Relaxed structures: I4/m Zr5Te4(110) on P63/mcm Zr5Si3(10-10)

3 cells of Zr5Te4(110) on 2 of Zr5Si3(10-10), with [1-1-3] along [1-213]; the film is strained by +4.5% and −4.3% in the plane and +0.3% along its normal. The learned potential PET-MAD placed the film on the substrate, for up to three pairs of terminations. DFT then relaxed up to 6 Å on each side of the interface, with the rest of the substrate held and the rest of the film rigid, and the same atoms of each slab alone.

The interface (24 Si, 24 Te and 70 Zr atoms), relaxed in r2SCAN+rVV10:
118
Lattice="5.5519 7.9853 0 -5.5519 7.9853 0 0 0 40.32" pbc="T T F"
Zr -1.393 6.162 6.802
Zr 4.159 6.162 6.802
Si -4.169 7.08 6.799
Si 1.383 7.08 6.799
Si -1.386 8.893 6.801
Si 4.166 8.893 6.801
Zr -4.166 9.811 6.803
Zr 1.386 9.811 6.803
Zr -1.388 2.984 8.458
Zr 1.388 5.001 8.457
Zr -1.388 10.969 8.458
Zr 1.388 12.987 8.457
Zr 0.001 0 9.075
Zr -2.776 7.986 9.072
Zr 0.001 7.985 9.075
Zr 2.776 7.986 9.072
Si 1.389 2.439 9.396
Si -1.388 5.546 9.396
Si 1.389 10.424 9.396
Si -1.388 13.531 9.396
Si -4.162 6.419 10.952
Si 1.39 6.419 10.952
Si -1.387 9.55 10.953
Si 4.165 9.55 10.953
Zr -2.776 3.994 11.326
Zr 0.001 3.993 11.327
Zr 2.776 3.994 11.326
Zr 0.001 11.979 11.327
Zr -1.388 6.972 11.88
Zr 4.164 6.972 11.88
Zr -4.164 8.999 11.88
Zr 1.388 8.999 11.88
Zr -1.388 2.027 13.635
Si 1.388 3.107 13.635
Si -1.388 4.878 13.635
Zr 1.388 5.958 13.635
Zr -1.388 10.013 13.635
Si 1.388 11.092 13.635
Si -1.388 12.864 13.635
Zr 1.388 13.943 13.635
Zr -1.388 6.997 15.33
Zr 4.164 6.97 15.371
Zr -4.168 9.007 15.384
Zr 1.392 9.007 15.384
Zr -2.782 4.002 15.95
Zr 0.006 4.001 15.95
Zr -2.773 11.961 15.992
Zr -0.002 11.961 15.992
Si -4.139 6.435 16.32
Si 1.363 6.435 16.32
Si -1.388 9.523 16.278
Si 4.164 9.513 16.27
Si -1.387 5.62 17.818
Si -1.388 13.526 17.912
Si 1.33 2.455 17.971
Si 1.447 10.44 17.972
Zr 2.782 7.969 18.182
Zr -2.791 8.068 18.196
Zr 0.016 8.069 18.196
Zr -0.005 15.955 18.181
Zr -1.387 3.018 18.598
Zr -1.388 10.949 18.747
Zr 1.373 5.03 18.797
Zr 1.403 13.016 18.797
Zr 0.721 1.771 20.692
Zr 2.062 9.757 20.693
Te 4.167 7.646 20.8
Te -3.273 7.205 20.854
Te 0.504 7.206 20.853
Zr -1.386 9.438 21.154
Te -1.384 3.756 21.501
Te 2.426 3.877 21.499
Te 0.356 11.862 21.5
Zr -1.384 6.408 22.949
Zr 2.421 6.488 22.884
Zr 0.361 14.473 22.884
Zr 4.168 9.197 23.335
Zr -3.283 9.109 23.363
Zr 0.513 9.109 23.362
Zr 0.477 3.774 23.784
Zr -1.385 11.814 23.848
Zr 2.306 11.759 23.784
Te -3.266 6.48 25.113
Te 0.497 6.48 25.113
Te 4.167 6.492 25.183
Zr 0.466 0.675 25.818
Zr -1.385 8.66 25.818
Zr 2.316 8.66 25.818
Te -1.384 2.946 25.897
Te -3.234 10.931 25.897
Te 0.467 10.931 25.897
Te -5.085 7.333 28.454
Te -1.383 7.333 28.454
Te 2.318 7.333 28.454
Zr -3.236 9.603 28.533
Zr 0.465 9.603 28.533
Zr 4.167 9.603 28.533
Te 0.467 3.787 29.257
Te -1.384 11.772 29.257
Te 2.318 11.772 29.257
Zr -3.233 6.473 30.513
Zr 0.468 6.473 30.513
Zr 4.169 6.473 30.513
Zr 0.466 1.137 30.946
Zr -1.384 9.122 30.946
Zr 2.317 9.122 30.946
Zr -1.384 3.754 31.517
Zr 2.317 3.754 31.517
Zr 0.467 11.739 31.517
Te -1.384 6.436 32.764
Te 2.317 6.436 32.764
Te 0.467 14.422 32.764
Zr -3.236 8.626 33.194
Zr 0.465 8.626 33.194
Zr 4.167 8.626 33.194
Te 0.466 2.838 33.569
Te -1.385 10.823 33.569
Te 2.317 10.823 33.569

The strained slab of I4/m Zr5Te4(110) alone (24 Te and 30 Zr atoms), relaxed in r2SCAN+rVV10:
54
Lattice="5.5519 7.9853 0 -5.5519 7.9853 0 0 0 25.92" pbc="T T F"
Te -3.233 7.353 6.581
Te 0.468 7.353 6.581
Te 4.169 7.353 6.581
Zr 0.468 1.574 6.952
Zr -1.382 9.559 6.952
Zr 2.319 9.559 6.952
Te -1.382 3.765 7.367
Te 2.319 3.765 7.367
Te 0.468 11.75 7.367
Zr -1.383 6.417 8.644
Zr 2.319 6.417 8.643
Zr 0.468 14.403 8.643
Zr -3.233 9.09 9.189
Zr 0.468 9.09 9.19
Zr 4.169 9.09 9.189
Zr 0.468 3.772 9.629
Zr -1.382 11.757 9.63
Zr 2.319 11.757 9.629
Te -3.233 6.452 10.892
Te 0.468 6.452 10.892
Te 4.169 6.452 10.892
Zr -5.084 8.622 11.617
Zr -1.383 8.622 11.617
Zr 2.318 8.622 11.617
Te -1.382 2.908 11.696
Te -3.232 10.893 11.696
Te 0.469 10.893 11.696
Te -1.382 7.295 14.253
Te 2.32 7.295 14.253
Zr -3.234 9.565 14.332
Zr 0.467 9.565 14.332
Zr 4.169 9.565 14.332
Te 0.469 15.28 14.253
Te 0.469 3.748 15.056
Te -1.382 11.734 15.056
Te 2.319 11.734 15.056
Zr -3.231 6.434 16.312
Zr 0.47 6.434 16.312
Zr 4.171 6.434 16.312
Zr 0.468 1.099 16.745
Zr -1.382 9.084 16.745
Zr 2.319 9.084 16.745
Zr -1.382 3.715 17.316
Zr 2.319 3.715 17.316
Zr 0.469 11.7 17.316
Te -1.382 6.398 18.563
Te 2.319 6.398 18.563
Te 0.468 14.383 18.563
Zr -3.234 8.587 18.993
Zr 0.467 8.587 18.993
Zr 4.168 8.587 18.993
Te 0.468 2.799 19.368
Te -1.383 10.785 19.368
Te 2.319 10.785 19.368

The interface (24 Si, 24 Te and 70 Zr atoms), relaxed in r2SCAN+rVV10:
118
Lattice="5.5519 7.9853 0 -5.5519 7.9853 0 0 0 40.32" pbc="T T F"
Si 1.388 2.424 6.573
Si -1.388 5.566 6.577
Si 1.388 10.409 6.573
Si -1.388 13.552 6.577
Zr -5.548 7.989 6.93
Zr -2.783 7.991 6.934
Zr 0.004 7.989 6.93
Zr 2.769 7.99 6.934
Zr -1.388 2.988 7.415
Zr 1.382 5.007 7.409
Zr -1.388 10.973 7.415
Zr 1.382 12.992 7.409
Zr -1.39 6.011 9.25
Zr 4.162 6.011 9.25
Si -4.166 7.067 9.189
Si 1.386 7.067 9.189
Si -1.388 8.903 9.189
Si 4.164 8.903 9.189
Zr -4.165 9.961 9.248
Zr 1.387 9.961 9.248
Zr -1.391 2.982 10.964
Zr 1.386 5.004 10.964
Zr -1.391 10.967 10.964
Zr 1.387 12.989 10.964
Zr 0 0 11.513
Zr -2.776 7.985 11.513
Zr 0 7.985 11.513
Zr 2.776 7.985 11.513
Si 1.388 2.439 11.899
Si -1.388 5.546 11.899
Si 1.388 10.425 11.899
Si -1.388 13.531 11.899
Si -4.164 6.432 13.433
Si 1.388 6.432 13.433
Si -1.388 9.539 13.433
Si 4.164 9.539 13.433
Zr -2.776 3.993 13.818
Zr 0 3.993 13.818
Zr 2.776 3.993 13.818
Zr 0 11.978 13.818
Zr -1.388 6.975 14.327
Zr 4.163 6.976 14.359
Zr -4.155 8.983 14.424
Zr 1.369 8.991 14.436
Zr 1.386 5.977 16.038
Zr -1.404 2.035 16.105
Si -1.405 4.891 16.09
Zr -1.396 10.084 16.113
Zr 1.381 13.97 16.076
Si 1.37 3.11 16.166
Si 1.373 11.125 16.191
Si -1.363 12.9 16.17
Zr -1.42 7.132 17.61
Zr 4.177 7.081 17.838
Zr -4.186 9.189 18.145
Zr 1.345 9.189 18.094
Zr -2.746 4.114 18.44
Zr -0.032 4.148 18.419
Zr 2.738 4.148 18.491
Si 1.362 6.585 18.543
Zr -0.021 12.116 18.605
Si -4.113 6.574 18.651
Si -1.459 9.591 18.779
Si 4.189 9.641 18.815
Zr -2.017 7.046 20.661
Zr -0.038 14.999 20.901
Zr 2.011 6.91 21.041
Te -0.087 4.732 21.212
Te -1.772 12.598 21.157
Te 1.859 12.552 21.162
Te 0.038 8.993 21.761
Te -3.742 9.126 21.771
Te 3.705 9.081 21.936
Zr -1.869 3.738 23.245
Zr 1.855 3.767 23.175
Zr 0.019 11.684 23.195
Zr -3.717 6.471 23.522
Zr 3.753 6.426 23.616
Zr -0.029 6.462 23.599
Zr -1.845 9.06 24.029
Zr 0.033 1.101 24.107
Zr 1.817 9.049 24.109
Te 0.016 3.789 25.415
Te -1.853 11.764 25.398
Te 1.838 11.765 25.434
Zr -1.85 5.96 26.084
Zr 1.852 5.96 26.084
Zr 0.001 13.946 26.084
Te -3.699 8.231 26.163
Te 0.002 8.231 26.163
Te 3.703 8.231 26.163
Te -1.848 4.633 28.719
Te 1.853 4.633 28.719
Te 0.002 12.619 28.719
Zr -3.701 6.903 28.798
Zr 0.001 6.903 28.798
Zr 3.702 6.903 28.798
Te 0.002 1.087 29.522
Te -1.849 9.072 29.522
Te 1.853 9.072 29.522
Zr 0.003 3.773 30.778
Zr -1.847 11.758 30.778
Zr 1.854 11.758 30.778
Zr -1.849 6.423 31.211
Zr 1.852 6.423 31.211
Zr 0.002 14.408 31.211
Zr -3.699 9.039 31.783
Zr 0.002 9.039 31.783
Zr 3.703 9.039 31.783
Te -1.849 3.736 33.03
Te 1.853 3.736 33.03
Te 0.002 11.722 33.03
Zr -3.701 5.926 33.459
Zr 0.001 5.926 33.459
Zr 3.702 5.926 33.459
Te 0.001 0.138 33.835
Te -1.849 8.123 33.835
Te 1.852 8.123 33.835

The interface (24 Si, 24 Te and 70 Zr atoms), relaxed in r2SCAN+rVV10:
118
Lattice="5.5519 7.9853 0 -5.5519 7.9853 0 0 0 40.32" pbc="T T F"
Zr -1.39 2.934 6.62
Zr 1.386 5.057 6.619
Zr -1.39 10.92 6.62
Zr 1.386 13.042 6.619
Zr -2.778 7.988 7.048
Zr 2.774 7.988 7.048
Zr 0.003 0.003 7.051
Zr 0.003 7.988 7.051
Si 1.391 2.45 7.33
Si -1.386 5.539 7.326
Si 1.391 10.436 7.33
Si -1.386 13.525 7.326
Si -4.162 6.458 8.975
Si 1.39 6.458 8.975
Si -1.387 9.514 8.976
Si 4.165 9.514 8.976
Zr -2.776 3.995 9.312
Zr 0 3.994 9.313
Zr 2.776 3.995 9.312
Zr 0 11.979 9.313
Zr -1.39 6.963 9.892
Zr 4.162 6.963 9.892
Zr -4.165 9.007 9.893
Zr 1.387 9.007 9.893
Zr -1.388 2.027 11.636
Si 1.388 3.107 11.636
Si -1.388 4.878 11.636
Zr 1.388 5.958 11.636
Zr -1.388 10.013 11.636
Si 1.388 11.092 11.636
Si -1.388 12.864 11.636
Zr 1.388 13.943 11.636
Zr -1.388 6.972 13.391
Zr 4.164 6.972 13.391
Zr -4.164 8.999 13.391
Zr 1.388 8.999 13.391
Zr 0.002 3.974 13.935
Zr 2.774 11.959 13.935
Zr 2.775 3.992 13.951
Zr 0.001 11.978 13.951
Si -4.152 6.429 14.321
Si 1.375 6.429 14.321
Si 4.164 9.525 14.338
Si -1.388 9.555 14.318
Si -1.389 5.529 15.806
Si 1.387 2.437 15.906
Si 1.388 10.422 15.906
Si -1.388 13.521 15.889
Zr -2.756 8.01 16.212
Zr -0.021 8.01 16.212
Zr 2.76 7.962 16.267
Zr 0.015 15.947 16.267
Zr -1.389 2.976 16.812
Zr 1.377 5.01 16.797
Zr 1.397 12.995 16.797
Zr -1.388 10.969 16.853
Zr -1.388 5.979 18.413
Si -4.021 7.158 18.482
Si 1.243 7.158 18.482
Si 4.162 8.756 18.484
Zr 1.278 1.954 18.598
Si -1.389 8.83 18.643
Zr 1.496 9.939 18.599
Zr -1.39 13.888 18.566
Zr -3.076 7.954 20.946
Zr 0.293 7.954 20.945
Te 2.344 5.751 21.038
Te 0.42 13.741 21.038
Zr 4.154 8.089 21.094
Te -1.394 5.519 21.154
Te 0.564 2.154 21.678
Te 2.199 10.143 21.679
Te -1.394 10.169 21.875
Zr -3.336 4.808 23.106
Zr 0.546 4.803 23.106
Zr -1.394 12.84 23.143
Zr -5.082 7.521 23.547
Zr -1.393 7.481 23.548
Zr 2.292 7.521 23.547
Zr -1.394 2.106 23.946
Zr -3.262 10.135 24.046
Zr 0.474 10.136 24.047
Te -1.395 4.838 25.283
Te 2.31 4.839 25.375
Te 0.454 12.825 25.376
Zr -3.245 7.018 26.026
Zr 0.456 7.018 26.026
Zr 4.157 7.018 26.026
Te 0.457 1.304 26.104
Te -1.394 9.289 26.104
Te 2.308 9.289 26.104
Te -3.244 5.691 28.661
Te 0.457 5.691 28.661
Zr -5.096 7.961 28.74
Zr -1.395 7.961 28.74
Zr 2.306 7.961 28.74
Te -1.393 13.676 28.661
Te -1.393 2.144 29.464
Te -3.244 10.13 29.464
Te 0.457 10.13 29.464
Zr -1.393 4.831 30.72
Zr 2.309 4.831 30.72
Zr 0.458 12.816 30.72
Zr -3.245 7.48 31.153
Zr 0.456 7.48 31.153
Zr 4.158 7.48 31.153
Zr 0.457 2.111 31.725
Zr -1.394 10.097 31.725
Zr 2.307 10.097 31.725
Te -3.244 4.794 32.971
Te 0.457 4.794 32.971
Te -1.394 12.779 32.971
Zr -1.395 6.984 33.401
Zr 2.306 6.984 33.401
Zr 0.455 14.969 33.401
Te -3.245 9.181 33.777
Te 0.456 9.181 33.777
Te 4.158 9.181 33.777
